Relaxed crystal structures

K6MgI8 (Fm-3m), relaxed in r2SCAN+rVV10:
{"group": "Fm-3m", "cell": {"a": 13.85}, "sites": [["K", "24d", 0, 0.25, 0.25], ["Mg", "4a", 0, 0, 0], ["I", "8c", 0.25, 0.25, 0.25], ["I", "24e", 0.2156, 0, 0]]}

K24Mg3HgI32 (Pm-3m), relaxed in r2SCAN+rVV10:
{"group": "Pm-3m", "cell": {"a": 13.859}, "sites": [["Hg", "1a", 0, 0, 0], ["Mg", "3c", 0, 0.5, 0.5], ["K", "12i", 0, 0.2506, 0.2506], ["K", "12j", 0.5, 0.25, 0.25], ["I", "8g", 0.25, 0.25, 0.25], ["I", "6e", 0.2219, 0, 0], ["I", "6f", 0.2155, 0.5, 0.5], ["I", "12h", 0.2846, 0.5, 0]]}

K24Mg3InI32 (Fm-3m), relaxed in r2SCAN+rVV10:
{"group": "Fm-3m", "cell": {"a": 27.736}, "sites": [["In", "4a", 0, 0, 0], ["In", "4b", 0.5, 0.5, 0.5], ["Mg", "24d", 0, 0.25, 0.25], ["K", "48h", 0, 0.1275, 0.1275], ["K", "48i", 0.5, 0.3762, 0.3762], ["K", "96k", 0.1249, 0.1249, 0.2506], ["I", "32f", 0.1242, 0.1242, 0.1242], ["I", "32f", 0.3746, 0.3746, 0.3746], ["I", "24e", 0.1065, 0, 0], ["I", "24e", 0.3722, 0, 0], ["I", "48g", 0.1079, 0.25, 0.25], ["I", "96j", 0, 0.1425, 0.2505]]}

K24Mg3AlI32 (Fm-3m), relaxed in r2SCAN+rVV10:
{"group": "Fm-3m", "cell": {"a": 27.716}, "sites": [["Al", "4a", 0, 0, 0], ["Al", "4b", 0.5, 0.5, 0.5], ["Mg", "24d", 0, 0.25, 0.25], ["K", "48h", 0, 0.127, 0.127], ["K", "48i", 0.5, 0.3763, 0.3763], ["K", "96k", 0.1249, 0.1249, 0.2506], ["I", "32f", 0.1242, 0.1242, 0.1242], ["I", "32f", 0.3745, 0.3745, 0.3745], ["I", "24e", 0.101, 0, 0], ["I", "24e", 0.3761, 0, 0], ["I", "48g", 0.1079, 0.25, 0.25], ["I", "96j", 0, 0.1424, 0.2503]]}

K24Mg3AlI32 (R3m), relaxed in r2SCAN+rVV10:
{"group": "R3m", "cell": {"a": 19.602, "c": 47.949}, "sites": [["Al", "3a", 0, 0, -0.0001], ["Al", "3a", 0, 0, 0.4985], ["Mg", "9b", -0.1665, 0.1665, 0.1665], ["Mg", "9b", 0.1666, -0.1666, 0.3334], ["K", "9b", -0.0845, 0.0845, 0.0845], ["K", "9b", 0.0848, -0.0848, -0.0847], ["K", "18c", -0.2541, 0, 0], ["K", "9b", -0.0826, 0.0826, 0.5824], ["K", "9b", 0.082, -0.082, 0.4182], ["K", "18c", -0.2469, 0.0015, 0.4992], ["K", "9b", 0.0839, -0.0839, 0.1667], ["K", "9b", -0.0837, 0.0837, -0.1668], ["K", "9b", -0.2504, 0.2504, -0.0002], ["K", "9b", 0.2503, -0.2503, 0.0006], ["K", "18c", -0.0824, -0.4168, 0.0836], ["K", "18c", 0.0834, 0.4173, -0.0835], ["I", "3a", 0, 0, 0.1242], ["I", "3a", 0, 0, -0.1241], ["I", "9b", -0.1657, 0.1657, 0.0414], ["I", "9b", 0.1657, -0.1657, -0.0413], ["I", "3a", 0, 0, 0.6251], ["I", "3a", 0, 0, 0.3747], ["I", "9b", -0.1671, 0.1671, 0.5419], ["I", "9b", 0.1674, -0.1674, 0.4584], ["I", "9b", 0.0673, -0.0673, 0.0335], ["I", "9b", -0.0674, 0.0674, -0.0338], ["I", "9b", 0.0768, -0.0768, 0.5379], ["I", "9b", -0.0914, 0.0914, 0.4544], ["I", "9b", -0.0946, 0.0946, 0.2026], ["I", "9b", -0.2386, 0.2386, 0.1307], ["I", "9b", 0.2387, -0.2387, 0.3693], ["I", "9b", 0.0947, -0.0947, 0.2974], ["I", "18c", 0.2616, 0.2383, 0.1308], ["I", "18c", -0.2621, -0.2394, -0.1309], ["I", "18c", -0.0724, -0.4288, -0.0362], ["I", "18c", 0.0716, 0.4289, 0.0359]]}

K47Mg8Cd2I63 (Pmm2), relaxed in r2SCAN+rVV10:
{"group": "Pmm2", "cell": {"a": 19.54, "b": 19.73, "c": 13.879}, "sites": [["Cd", "1a", 0, 0, -0.0047], ["Cd", "1d", 0.5, 0.5, 0.2197], ["Mg", "2e", 0.2485, 0, 0.7537], ["Mg", "2f", 0.2522, 0.5, 0.7484], ["Mg", "2g", 0, 0.2497, 0.2479], ["Mg", "2h", 0.5, 0.2473, 0.2538], ["K", "1a", 0, 0, 0.2595], ["K", "1a", 0, 0, 0.7351], ["K", "1b", 0, 0.5, 0.2483], ["K", "1b", 0, 0.5, 0.7481], ["K", "1c", 0.5, 0, 0.2546], ["K", "1c", 0.5, 0, 0.7543], ["K", "1d", 0.5, 0.5, 0.7226], ["K", "4i", 0.251, 0.2459, 0.2515], ["K", "4i", 0.2508, 0.2523, 0.7503], ["K", "4i", 0.1354, 0.1367, -0.0001], ["K", "4i", 0.3753, 0.1247, 0.0052], ["K", "4i", 0.1263, 0.3763, -0.0023], ["K", "4i", 0.3817, 0.381, 0.0079], ["K", "4i", 0.1257, 0.126, 0.5003], ["K", "4i", 0.3748, 0.1245, 0.5035], ["K", "4i", 0.1255, 0.375, 0.4988], ["K", "4i", 0.3768, 0.3763, 0.4961], ["I", "1a", 0, 0, 0.4976], ["I", "1b", 0, 0.5, -0.0001], ["I", "1b", 0, 0.5, 0.4966], ["I", "1c", 0.5, 0, 0.0022], ["I", "1c", 0.5, 0, 0.5066], ["I", "1d", 0.5, 0.5, 0.9561], ["I", "1d", 0.5, 0.5, 0.4834], ["I", "4i", 0.2558, 0.2557, 0.0003], ["I", "4i", 0.2491, 0.2491, 0.5015], ["I", "2e", 0.2436, 0, 0.9712], ["I", "2e", 0.247, 0, 0.5401], ["I", "2f", 0.25, 0.5, 0.9635], ["I", "2f", 0.2488, 0.5, 0.5333], ["I", "2g", 0, 0.248, 0.4617], ["I", "2g", 0, 0.2468, 0.0304], ["I", "2h", 0.5, 0.2462, 0.4718], ["I", "2h", 0.5, 0.2466, 0.0363], ["I", "4i", 0.1377, 0.1076, 0.755], ["I", "4i", 0.3539, 0.1063, 0.7555], ["I", "4i", 0.1408, 0.3922, 0.7486], ["I", "4i", 0.3566, 0.3924, 0.7481], ["I", "4i", 0.1069, 0.1383, 0.2456], ["I", "4i", 0.1073, 0.3542, 0.2471], ["I", "4i", 0.391, 0.1361, 0.254], ["I", "4i", 0.3908, 0.3465, 0.2535]]}

K47Mg8Hg2I63 (Pmm2), relaxed in r2SCAN+rVV10:
{"group": "Pmm2", "cell": {"a": 19.546, "b": 19.72, "c": 13.866}, "sites": [["Hg", "1a", 0, 0, -0.0021], ["Hg", "1d", 0.5, 0.5, 0.2331], ["Mg", "2e", 0.2486, 0, 0.7531], ["Mg", "2f", 0.2518, 0.5, 0.7488], ["Mg", "2g", 0, 0.2495, 0.2479], ["Mg", "2h", 0.5, 0.248, 0.2527], ["K", "1a", 0, 0, 0.2598], ["K", "1a", 0, 0, 0.7378], ["K", "1b", 0, 0.5, 0.2481], ["K", "1b", 0, 0.5, 0.7479], ["K", "1c", 0.5, 0, 0.254], ["K", "1c", 0.5, 0, 0.7537], ["K", "1d", 0.5, 0.5, 0.7357], ["K", "4i", 0.2511, 0.2459, 0.2512], ["K", "4i", 0.2506, 0.2521, 0.75], ["K", "4i", 0.1342, 0.1353, -0.0003], ["K", "4i", 0.3752, 0.1246, 0.0047], ["K", "4i", 0.126, 0.376, -0.0025], ["K", "4i", 0.3802, 0.3794, 0.0066], ["K", "4i", 0.1257, 0.126, 0.5002], ["K", "4i", 0.3749, 0.1246, 0.5029], ["K", "4i", 0.1256, 0.3751, 0.4985], ["K", "4i", 0.3773, 0.3767, 0.4958], ["I", "1a", 0, 0, 0.4988], ["I", "1b", 0, 0.5, -0.0004], ["I", "1b", 0, 0.5, 0.4963], ["I", "1c", 0.5, 0, 0.0016], ["I", "1c", 0.5, 0, 0.5061], ["I", "1d", 0.5, 0.5, 0.9718], ["I", "1d", 0.5, 0.5, 0.497], ["I", "4i", 0.2546, 0.2545, -0.0001], ["I", "4i", 0.2493, 0.2493, 0.5012], ["I", "2e", 0.2437, 0, 0.9709], ["I", "2e", 0.2472, 0, 0.5394], ["I", "2f", 0.2496, 0.5, 0.9639], ["I", "2f", 0.2489, 0.5, 0.5337], ["I", "2g", 0, 0.248, 0.4617], ["I", "2g", 0, 0.2464, 0.0302], ["I", "2h", 0.5, 0.2465, 0.4707], ["I", "2h", 0.5, 0.2464, 0.0349], ["I", "4i", 0.1377, 0.1076, 0.7546], ["I", "4i", 0.3539, 0.1063, 0.7549], ["I", "4i", 0.1407, 0.3921, 0.7485], ["I", "4i", 0.3564, 0.3923, 0.7491], ["I", "4i", 0.1069, 0.1381, 0.2455], ["I", "4i", 0.1073, 0.354, 0.2469], ["I", "4i", 0.3911, 0.1363, 0.2533], ["I", "4i", 0.3907, 0.347, 0.2521]]}

K47Mg8Hg2I63 (C2), relaxed in r2SCAN+rVV10:
{"group": "C2", "cell": {"a": 27.77, "b": 27.754, "c": 13.873, "beta": 90.41}, "sites": [["Hg", "2a", 0, 0.0036, 0], ["Hg", "2b", 0, 0.3733, 0.5], ["K", "2a", 0, 0.1356, 0], ["K", "2a", 0, 0.3776, 0], ["K", "2a", 0, 0.6233, 0], ["K", "2a", 0, 0.867, 0], ["I", "2a", 0, 0.2544, 0], ["I", "2a", 0, 0.5011, 0], ["I", "2a", 0, 0.7469, 0], ["K", "2b", 0, 0.1208, 0.5], ["K", "2b", 0, 0.6274, 0.5], ["K", "2b", 0, 0.8736, 0.5], ["I", "2b", 0, 0.9972, 0.5], ["I", "2b", 0, 0.2395, 0.5], ["I", "2b", 0, 0.5074, 0.5], ["I", "2b", 0, 0.7513, 0.5], ["K", "4c", -0.0001, -0.0001, 0.261], ["K", "4c", 0.0013, 0.254, 0.2553], ["K", "4c", 0.0009, 0.4977, 0.2547], ["K", "4c", -0.0006, 0.749, 0.2504], ["I", "4c", -0.0155, 0.1226, 0.2448], ["I", "4c", 0.0228, 0.3756, 0.2398], ["I", "4c", -0.0176, 0.625, 0.2499], ["I", "4c", 0.0152, 0.8767, 0.2457], ["K", "4c", 0.1339, 0.0002, 0.0011], ["K", "4c", 0.1249, 0.2509, 0.0007], ["K", "4c", 0.1229, 0.4998, -0.002], ["K", "4c", 0.1254, 0.7497, -0.0026], ["K", "4c", 0.1261, 0, 0.5014], ["K", "4c", 0.1224, 0.253, 0.4999], ["K", "4c", 0.1224, 0.4971, 0.498], ["K", "4c", 0.1256, 0.7493, 0.4984], ["Mg", "4c", 0.1239, 0.1248, 0.7516], ["Mg", "4c", 0.1268, 0.3755, 0.2466], ["Mg", "4c", 0.1246, 0.6244, 0.7479], ["Mg", "4c", 0.1242, 0.8753, 0.2493], ["I", "4c", 0.1271, 0.2657, 0.2475], ["I", "4c", 0.1272, 0.4843, 0.246], ["I", "4c", 0.1239, 0.7689, 0.2472], ["I", "4c", 0.1228, 0.9843, 0.247], ["I", "4c", 0.1228, 0.015, 0.7553], ["I", "4c", 0.1236, 0.2306, 0.7525], ["I", "4c", 0.1249, 0.5177, 0.7486], ["I", "4c", 0.125, 0.7333, 0.7483], ["I", "4c", 0.1242, 0.1237, 0.539], ["I", "4c", 0.1227, 0.1227, 0.9701], ["I", "4c", 0.1254, 0.6249, 0.5336], ["I", "4c", 0.1255, 0.6255, 0.9638], ["I", "4c", 0.1277, 0.3751, 0.0287], ["I", "4c", 0.1324, 0.375, 0.4556], ["I", "4c", 0.1224, 0.8773, 0.032], ["I", "4c", 0.1227, 0.8756, 0.4629], ["I", "4c", 0.2534, 0.0003, 0.0033], ["I", "4c", 0.2503, 0.2499, -0.0012], ["I", "4c", 0.2497, 0.0002, 0.5019], ["I", "4c", 0.2496, 0.2496, 0.5019], ["K", "4c", 0.2501, 0.1254, 0.0032], ["K", "4c", 0.2505, 0.3748, -0.0035], ["K", "4c", 0.2499, 0.1249, 0.5025], ["K", "4c", 0.253, 0.3748, 0.494], ["K", "4c", 0.2512, 0.0006, 0.2534], ["K", "4c", 0.2503, 0.2502, 0.2507], ["K", "4c", 0.25, -0.0008, 0.7517], ["K", "4c", 0.2492, 0.25, 0.75], ["I", "4c", 0.2305, 0.1238, 0.7544], ["I", "4c", 0.2374, 0.3749, 0.2429], ["I", "4c", 0.267, 0.1253, 0.2518], ["I", "4c", 0.27, 0.376, 0.7482]]}
